Relaxed point defects in Rb2LiVO4 (Cmc21)

Each is one defect in a periodic cell, named by the atoms that it adds and removes. Nearby atoms may have rearranged, and its site needn't be the most stable one. Unless it was free, the lattice is the bulk crystal's, which may come from another functional.

One interstitial H atom (HLi6O24Rb12V6, charge +1), loosely relaxed in HSE06:
49
Lattice="5.8595 0 -7.8781 -2.9297 -5.8419 -7.8781 -2.9297 5.8419 -7.8781" pbc="T T T"
Rb 0.019 -0.785 -19.683
H 1.037 1.834 -19.414
O 0.444 1.865 -18.543
O 1.537 -1.808 -17.247
O -1.571 -1.545 -17.21
Li -0.057 -2.316 -16.383
Rb 2.825 -5.129 -15.772
Rb -0.113 0.766 -15.728
O 2.865 1.608 -15.733
O -3.175 1.527 -15.483
Rb 2.861 -1.097 -14.715
Rb -2.999 -1.268 -14.612
O -0.021 -1.911 -14.416
O 2.828 3.958 -14.435
V -0.045 -3.607 -14.176
V 2.886 2.27 -14.156
V -2.988 2.27 -13.966
O 1.373 -4.156 -13.381
O -1.41 -4.131 -13.305
O 1.529 1.697 -13.299
O -1.521 1.788 -13.273
O -4.303 1.876 -12.88
Li 2.743 -3.252 -12.682
Li -2.922 -3.471 -12.433
Li 0.054 2.386 -12.394
Rb -0.01 -0.706 -11.858
O -2.922 -1.569 -11.766
O -0.007 4.293 -11.758
O 2.749 -1.531 -11.706
Rb 0.007 -4.613 -10.664
Rb 3.003 1.297 -10.711
O -2.841 -3.929 -10.485
Rb -2.571 1.105 -10.525
O 0.157 1.956 -10.435
V 2.987 -2.261 -10.203
V -2.9 -2.242 -10.2
V 0.023 3.647 -10.179
O -1.52 -1.663 -9.354
O 4.26 -1.538 -9.381
O -1.434 4.04 -9.383
O 1.589 -2.265 -9.282
Li -2.994 3.515 -8.5
Li -0.116 -2.445 -8.393
O 2.826 1.59 -7.873
Rb -0.023 0.763 -7.794
Rb 2.88 -1.212 -6.68
O -0.045 -1.911 -6.476
O -1.543 1.812 -5.469
Rb 0.063 -0.687 -3.903

One interstitial H atom (HLi6O24Rb12V6, atomic moments summing to 0.9 μB), loosely relaxed in HSE06:
49
Lattice="5.8595 0 -7.8781 -2.9297 -5.8419 -7.8781 -2.9297 5.8419 -7.8781" pbc="T T T"
Rb 0.014 -0.777 -19.68
H 0.956 1.774 -19.322
O 0.405 1.829 -18.512
O 1.502 -1.808 -17.251
O -1.553 -1.55 -17.227
Li -0.064 -2.33 -16.383
Rb -0.073 0.794 -15.783
Rb 2.84 -5.112 -15.734
O 2.901 1.611 -15.733
O -3.103 1.526 -15.577
Rb -2.971 -1.241 -14.597
Rb 2.86 -1.119 -14.623
O -0.053 -1.898 -14.42
O 2.883 3.964 -14.416
V -0.056 -3.593 -14.168
V 2.909 2.273 -14.16
V -2.991 2.246 -14.034
O 1.354 -4.123 -13.358
O -1.424 -4.119 -13.3
O 1.526 1.734 -13.322
O -1.535 1.776 -13.284
O -4.326 1.779 -13.051
Li 2.763 -3.242 -12.584
Li -2.93 -3.48 -12.415
Li 0.035 2.364 -12.408
O -2.945 -1.574 -11.762
O 2.823 -1.542 -11.81
Rb 0.094 -0.774 -11.773
O -0.015 4.284 -11.766
Rb 0.052 -4.575 -10.654
Rb 3.008 1.205 -10.718
Rb -2.591 1.122 -10.568
O -2.841 -3.927 -10.462
O 0.17 1.941 -10.443
V -2.927 -2.239 -10.191
V 0.04 3.634 -10.19
V 2.984 -2.179 -10.134
O 1.449 -2.091 -9.35
O -1.396 4.019 -9.363
O -1.581 -1.634 -9.325
O 4.336 -1.49 -9.318
Li -2.985 3.539 -8.502
Li -0.112 -2.409 -8.429
O 2.832 1.594 -7.863
Rb -0.014 0.722 -7.812
Rb 2.87 -1.229 -6.704
O -0.075 -1.919 -6.486
O -1.539 1.789 -5.451
Rb -0.006 -0.734 -3.878
